Relaxed structures: P-4m2 InGaAs2(100) [zincblende (110)] on I-42d CuGaS2(110)

3 cells of InGaAs2(100) on 2 of CuGaS2(110), with [011] along [1-10]; the film is strained by +4.3% and +2.5% in the plane and −1.8% along its normal. The learned potential PET-MAD placed the film on the substrate, for up to three pairs of terminations. DFT then relaxed up to 6 Å on each side of the interface, with the rest of the substrate held and the rest of the film rigid, and the same atoms of each slab alone.

The interface (36 As, 24 Cu, 42 Ga, 18 In and 48 S atoms), relaxed in r2SCAN+rVV10:
168
Lattice="4.3727 6.0972 0 -8.5019 6.0972 0 0 0 60.48" pbc="T T F"
S -3.189 2.337 7.473
S -5.254 8.434 7.473
S -7.486 5.406 7.797
S -1.048 5.406 7.797
Cu -1.369 3.237 8.326
Ga -5.573 6.471 8.318
Ga 0.864 6.471 8.318
Cu -3.434 9.334 8.326
Cu -6.149 8.968 9.494
Cu 0.289 8.968 9.494
S 0.088 2.283 9.705
S -4.242 5.25 9.672
S 2.195 5.25 9.672
Ga -2.126 6.092 9.67
Ga 4.312 6.092 9.67
S -1.976 8.38 9.705
S -3.174 2.287 11.539
Ga -1.013 3.061 11.549
Cu -5.294 6.093 11.534
Cu 1.143 6.093 11.534
S -5.239 8.384 11.539
Ga -3.078 9.158 11.549
S -7.455 5.346 11.556
S -1.018 5.346 11.556
Cu 0 0 13.425
S 0.029 2.285 13.427
Ga -4.251 3.049 13.425
Ga 2.186 3.049 13.425
S -4.22 5.337 13.423
S 2.218 5.337 13.423
Cu -2.065 6.097 13.425
S -2.035 8.382 13.427
S -3.187 2.288 15.303
Cu -1.032 3.049 15.301
S -1.003 5.334 15.299
Ga -5.283 6.097 15.301
Ga 1.154 6.097 15.301
S -5.252 8.385 15.303
Cu -3.097 9.146 15.301
S -3.067 11.431 15.299
Ga 0 0 17.177
S 0.031 2.288 17.175
Cu -4.251 3.049 17.177
Cu 2.186 3.049 17.177
S -4.221 5.334 17.178
S 2.216 5.334 17.178
Ga -2.065 6.097 17.177
S -2.033 8.385 17.175
Ga -1.032 3.049 19.052
S -7.438 5.337 19.054
S -1.001 5.337 19.054
Cu -5.283 6.097 19.052
Cu 1.154 6.097 19.052
S -5.254 8.382 19.051
S 1.183 8.382 19.051
Ga -3.097 9.146 19.052
Cu 0 0 20.928
S 0.029 2.285 20.93
Ga -4.251 3.049 20.928
Ga 2.186 3.049 20.928
S -4.22 5.337 20.926
S 2.218 5.337 20.926
Cu -2.065 6.097 20.928
S -2.035 8.382 20.93
S -3.187 2.288 22.806
Cu -1.032 3.049 22.804
S -1.003 5.334 22.802
Ga -5.283 6.097 22.804
Ga 1.154 6.097 22.804
S -5.252 8.385 22.806
Cu -3.097 9.146 22.804
S -3.067 11.431 22.802
S 0.095 2.323 24.607
S -2.031 8.434 24.628
Ga 0.03 0.045 24.669
Cu -4.259 3.084 24.665
S -4.207 5.365 24.722
S 2.253 5.358 24.709
Ga -2.052 6.159 24.659
Cu -6.243 9.167 24.74
Ga -1.085 3.119 26.382
S -3.195 2.292 26.522
S -0.896 5.396 26.49
Ga -3.056 9.222 26.522
S -7.397 5.418 26.571
S -5.201 8.376 26.622
Cu -5.156 6.089 26.73
Cu 1.353 6.079 26.745
Cu 3.899 6.24 28.015
Cu -2.313 6.296 27.954
S -0.137 2.389 28.256
S -1.92 8.483 28.322
Ga -6.401 9.015 28.5
Ga -4.048 2.99 28.551
S 2.11 5.189 28.719
S -4.151 5.299 28.671
Ga -0.618 0.525 30.493
As 1.504 7.989 30.518
As -6.551 7.688 30.563
Ga -4.533 6.32 30.812
As -2.505 7.659 31.006
Ga -0.384 6.679 31.299
In 1.906 3.322 32.583
As -4.62 11.202 32.584
In -2.585 3.425 32.661
In -2.52 9.586 32.747
As -0.307 4.814 32.787
As -4.701 4.95 32.812
Ga -0.442 0.346 34.698
Ga -0.353 6.427 34.734
As -6.774 7.822 34.69
As -2.501 7.821 34.727
As 1.802 7.811 34.68
Ga -4.654 6.472 34.764
In -2.533 3.397 36.747
In 1.759 3.397 36.747
As -4.668 4.994 36.746
As -0.376 4.994 36.746
In -2.452 9.495 36.747
As -4.587 11.091 36.746
Ga -0.454 0.338 38.774
Ga -4.664 6.436 38.774
Ga -0.373 6.436 38.774
As -6.797 7.808 38.775
As -2.506 7.808 38.775
As 1.786 7.808 38.775
In -2.533 3.397 40.803
In 1.759 3.397 40.803
As -4.668 4.994 40.802
As -0.376 4.994 40.802
In -2.452 9.495 40.803
As -4.587 11.091 40.802
Ga -0.454 0.338 42.831
Ga -4.664 6.436 42.831
Ga -0.373 6.436 42.831
As -6.797 7.808 42.831
As -2.506 7.808 42.831
As 1.786 7.808 42.831
In -2.533 3.397 44.86
In 1.759 3.397 44.86
As -4.668 4.994 44.858
As -0.376 4.994 44.858
In -2.452 9.495 44.86
As -4.587 11.091 44.858
Ga -0.454 0.338 46.887
Ga -4.664 6.436 46.887
Ga -0.373 6.436 46.887
As -6.797 7.808 46.887
As -2.506 7.808 46.887
As 1.786 7.808 46.887
In -2.542 3.406 48.901
In 1.749 3.406 48.901
As -4.677 5.02 48.92
As -0.386 5.02 48.92
In -2.461 9.503 48.901
As -4.596 11.117 48.92
Ga -0.447 0.334 50.995
Ga -4.657 6.431 50.995
Ga -0.366 6.431 50.995
As -6.788 7.8 50.972
As -2.497 7.8 50.972
As 1.795 7.8 50.972
In -2.527 3.82 52.504
In 1.764 3.82 52.504
In -2.446 9.917 52.504
As -4.669 5.182 53.128
As -0.377 5.182 53.128
As -4.588 11.279 53.128

The strained slab of P-4m2 InGaAs2(100) [zincblende (110)] alone (36 As, 18 Ga and 18 In atoms), relaxed in r2SCAN+rVV10:
72
Lattice="4.3727 6.0972 0 -8.5019 6.0972 0 0 0 35.84" pbc="T T F"
As -2.549 1.943 6.567
As -6.759 8.04 6.567
As -2.467 8.041 6.567
Ga -0.409 0.872 7.318
Ga -4.618 6.969 7.318
Ga -0.327 6.969 7.318
In -2.511 3.5 8.73
In 1.781 3.499 8.73
In -2.43 9.597 8.73
As -4.646 5.085 8.888
As -0.355 5.085 8.888
As -4.565 11.182 8.888
As -2.545 1.862 10.84
As -6.755 7.959 10.84
As -2.464 7.96 10.84
Ga -0.413 0.475 10.9
Ga -4.623 6.572 10.9
Ga -0.332 6.572 10.9
In -2.509 3.522 12.902
In 1.783 3.522 12.902
As -4.644 5.119 12.901
As -0.352 5.118 12.901
In -2.428 9.62 12.902
As -4.562 11.216 12.901
Ga -0.43 0.463 14.93
Ga -4.64 6.561 14.93
Ga -0.348 6.561 14.93
As -6.773 7.933 14.93
As -2.481 7.933 14.93
As 1.81 7.933 14.93
In -2.509 3.522 16.959
In 1.783 3.522 16.959
As -4.644 5.119 16.957
As -0.352 5.118 16.957
In -2.428 9.62 16.959
As -4.562 11.216 16.957
Ga -0.43 0.463 18.986
Ga -4.64 6.561 18.986
Ga -0.348 6.561 18.986
As -6.773 7.933 18.986
As -2.481 7.933 18.986
As 1.81 7.933 18.986
In -2.509 3.522 21.015
In 1.783 3.522 21.015
As -4.644 5.119 21.014
As -0.352 5.118 21.014
In -2.428 9.62 21.015
As -4.562 11.216 21.014
Ga -0.43 0.463 23.042
Ga -4.64 6.561 23.042
Ga -0.348 6.561 23.042
As -6.773 7.933 23.043
As -2.481 7.933 23.043
As 1.81 7.933 23.043
In -2.518 3.531 25.057
In 1.773 3.531 25.057
As -4.653 5.145 25.076
As -0.362 5.145 25.076
In -2.437 9.628 25.057
As -4.572 11.242 25.076
As -6.764 7.925 27.128
As -2.473 7.925 27.128
As 1.819 7.925 27.128
Ga -0.423 0.459 27.15
Ga -4.633 6.556 27.15
Ga -0.342 6.556 27.15
In -2.503 3.945 28.659
In 1.788 3.945 28.659
In -2.422 10.042 28.659
As -4.645 5.307 29.283
As -0.353 5.307 29.283
As -4.564 11.404 29.283

The interface (36 As, 24 Cu, 42 Ga, 18 In and 48 S atoms), relaxed in r2SCAN+rVV10:
168
Lattice="4.3727 6.0972 0 -8.5019 6.0972 0 0 0 60.48" pbc="T T F"
S -3.189 2.337 7.444
S -5.254 8.434 7.444
S -7.486 5.406 7.769
S -1.048 5.406 7.769
Cu -1.369 3.237 8.298
Ga -5.573 6.471 8.289
Ga 0.864 6.471 8.289
Cu -3.434 9.334 8.298
Cu -6.149 8.968 9.466
Cu 0.289 8.968 9.466
S -4.242 5.25 9.644
S 2.195 5.25 9.644
Ga -2.126 6.092 9.641
Ga 4.312 6.092 9.641
S 0.088 2.283 9.676
S -1.976 8.38 9.676
S -3.174 2.287 11.51
Ga -1.013 3.061 11.52
S -7.455 5.346 11.527
S -1.018 5.346 11.527
Cu -5.294 6.093 11.505
Cu 1.143 6.093 11.505
S -5.239 8.384 11.51
Ga -3.078 9.158 11.52
Cu 0 0 13.396
S 0.029 2.285 13.398
Ga -4.251 3.049 13.396
Ga 2.186 3.049 13.396
S -4.22 5.337 13.394
S 2.218 5.337 13.394
Cu -2.065 6.097 13.396
S -2.035 8.382 13.398
S -3.187 2.288 15.274
Cu -1.032 3.049 15.272
S -1.003 5.334 15.27
Ga -5.283 6.097 15.272
Ga 1.154 6.097 15.272
S -5.252 8.385 15.274
Cu -3.097 9.146 15.272
S -3.067 11.431 15.27
Ga 0 0 17.148
S 0.031 2.288 17.146
Cu -4.251 3.049 17.148
Cu 2.186 3.049 17.148
S -4.221 5.334 17.149
S 2.216 5.334 17.149
Ga -2.065 6.097 17.148
S -2.033 8.385 17.146
Ga -1.032 3.049 19.024
S -7.438 5.337 19.025
S -1.001 5.337 19.025
Cu -5.283 6.097 19.024
Cu 1.154 6.097 19.024
S -5.254 8.382 19.022
S 1.183 8.382 19.022
Ga -3.097 9.146 19.024
Cu 0 0 20.899
S 0.029 2.285 20.901
Ga -4.251 3.049 20.899
Ga 2.186 3.049 20.899
S -4.22 5.337 20.898
S 2.218 5.337 20.898
Cu -2.065 6.097 20.899
S -2.035 8.382 20.901
S -3.187 2.288 22.777
Cu -1.032 3.049 22.775
S -1.003 5.334 22.773
Ga -5.283 6.097 22.775
Ga 1.154 6.097 22.775
S -5.252 8.385 22.777
Cu -3.097 9.146 22.775
S -3.067 11.431 22.773
Ga -0.017 0.059 24.61
Cu 2.129 3.046 24.637
Ga -2.052 6.091 24.638
S -1.991 8.372 24.574
S -0.039 2.336 24.727
Cu -4.203 3.025 24.732
S -4.194 5.318 24.66
S 2.218 5.332 24.651
Ga -3.226 9.201 26.299
S -7.338 5.365 26.37
S -0.971 5.327 26.534
S -5.336 8.373 26.538
Cu 1.202 6.046 26.578
Cu -5.109 6.08 26.638
Ga -1.111 3.039 26.662
S 1.142 8.321 26.67
Cu -2.529 6.252 27.845
Cu -8.443 6.111 28.156
S -2.26 8.47 28.165
S 2.329 5.299 28.415
S 0.163 2.3 28.53
Ga -0.072 9.044 28.53
S -4.305 5.208 28.596
Ga -5.944 9.13 28.671
In -6.866 5.738 30.114
In -2.795 6.754 30.518
In 1.876 6.426 30.647
As -0.285 7.892 30.679
As -5.145 7.951 30.678
As -0.296 1.795 30.807
As -2.701 4.865 32.42
Ga -0.558 3.57 32.487
As -2.543 10.71 32.528
As 1.679 4.743 32.601
Ga -4.743 9.436 32.592
Ga -0.383 9.469 32.606
As -0.511 1.987 34.467
In -6.906 6.406 34.474
In -2.606 6.455 34.537
In 1.725 6.481 34.572
As -4.759 7.999 34.587
As -0.422 8.019 34.589
Ga -0.507 3.39 36.564
As -2.64 4.762 36.564
As 1.651 4.762 36.564
Ga -4.718 9.487 36.564
Ga -0.426 9.487 36.564
As -2.559 10.86 36.564
As -0.511 1.948 38.592
In -6.878 6.449 38.593
In -2.587 6.449 38.593
In 1.705 6.449 38.593
As -4.721 8.045 38.592
As -0.43 8.045 38.592
Ga -0.507 3.39 40.62
As -2.64 4.762 40.62
As 1.651 4.762 40.62
Ga -4.718 9.487 40.62
Ga -0.426 9.487 40.62
As -2.559 10.86 40.62
As -0.511 1.948 42.648
In -6.878 6.449 42.649
In -2.587 6.449 42.649
In 1.705 6.449 42.649
As -4.721 8.045 42.648
As -0.43 8.045 42.648
Ga -0.507 3.39 44.676
As -2.64 4.762 44.677
As 1.651 4.762 44.677
Ga -4.718 9.487 44.676
Ga -0.426 9.487 44.676
As -2.559 10.86 44.677
As -0.511 1.948 46.704
In -6.878 6.449 46.705
In -2.587 6.449 46.705
In 1.705 6.449 46.705
As -4.721 8.045 46.704
As -0.43 8.045 46.704
Ga -0.492 3.401 48.711
Ga -4.702 9.498 48.711
Ga -0.411 9.498 48.711
As -2.624 4.79 48.762
As 1.668 4.79 48.762
As -2.543 10.887 48.762
As -0.507 1.922 50.729
As -4.717 8.019 50.729
As -0.426 8.019 50.729
In -6.874 6.427 50.883
In -2.582 6.427 50.883
In 1.709 6.427 50.883
Ga -4.773 3.782 52.319
Ga -0.482 3.782 52.319
Ga -4.692 9.879 52.319
As -2.621 4.87 53.051
As 1.67 4.87 53.051
As -2.54 10.967 53.051

The strained slab of P-4m2 InGaAs2(100) [zincblende (110)] alone (36 As, 18 Ga and 18 In atoms), relaxed in r2SCAN+rVV10:
72
Lattice="4.3727 6.0972 0 -8.5019 6.0972 0 0 0 35.84" pbc="T T F"
As -0.544 2.128 6.575
As -4.755 8.225 6.576
As -0.463 8.225 6.575
In -6.904 6.865 7.189
In -2.612 6.865 7.189
In 1.679 6.865 7.189
Ga -0.525 3.371 8.699
As -2.658 4.745 8.709
As 1.633 4.745 8.709
Ga -4.736 9.468 8.699
Ga -0.444 9.468 8.699
As -2.577 10.842 8.709
As -0.539 1.968 10.769
In -6.907 6.446 10.774
In -2.616 6.446 10.774
In 1.676 6.446 10.774
As -4.75 8.065 10.769
As -0.458 8.065 10.769
Ga -0.525 3.387 12.799
As -2.658 4.76 12.799
As 1.634 4.76 12.799
Ga -4.735 9.484 12.799
Ga -0.444 9.484 12.799
As -2.577 10.857 12.799
As -0.529 1.945 14.826
In -6.896 6.446 14.828
In -2.604 6.446 14.828
In 1.687 6.446 14.828
As -4.739 8.042 14.826
As -0.448 8.042 14.826
Ga -0.525 3.387 16.855
As -2.658 4.76 16.855
As 1.634 4.76 16.855
Ga -4.735 9.484 16.855
Ga -0.444 9.484 16.855
As -2.577 10.857 16.855
As -0.529 1.945 18.883
In -6.896 6.446 18.884
In -2.604 6.446 18.884
In 1.687 6.446 18.884
As -4.739 8.042 18.883
As -0.448 8.042 18.883
Ga -0.525 3.387 20.911
As -2.658 4.76 20.912
As 1.634 4.76 20.912
Ga -4.735 9.484 20.911
Ga -0.444 9.484 20.911
As -2.577 10.857 20.912
As -0.529 1.945 22.939
In -6.896 6.446 22.94
In -2.604 6.446 22.94
In 1.687 6.446 22.94
As -4.739 8.042 22.939
As -0.448 8.042 22.939
Ga -0.51 3.398 24.946
Ga -4.72 9.496 24.946
Ga -0.429 9.496 24.946
As -2.642 4.787 24.997
As 1.65 4.787 24.997
As -2.56 10.884 24.997
As -0.525 1.919 26.964
As -4.735 8.016 26.964
As -0.444 8.016 26.964
In -6.891 6.424 27.118
In -2.6 6.424 27.118
In 1.692 6.424 27.118
Ga -4.791 3.779 28.554
Ga -0.5 3.779 28.554
Ga -4.71 9.877 28.554
As -2.639 4.867 29.286
As 1.653 4.867 29.286
As -2.558 10.964 29.286
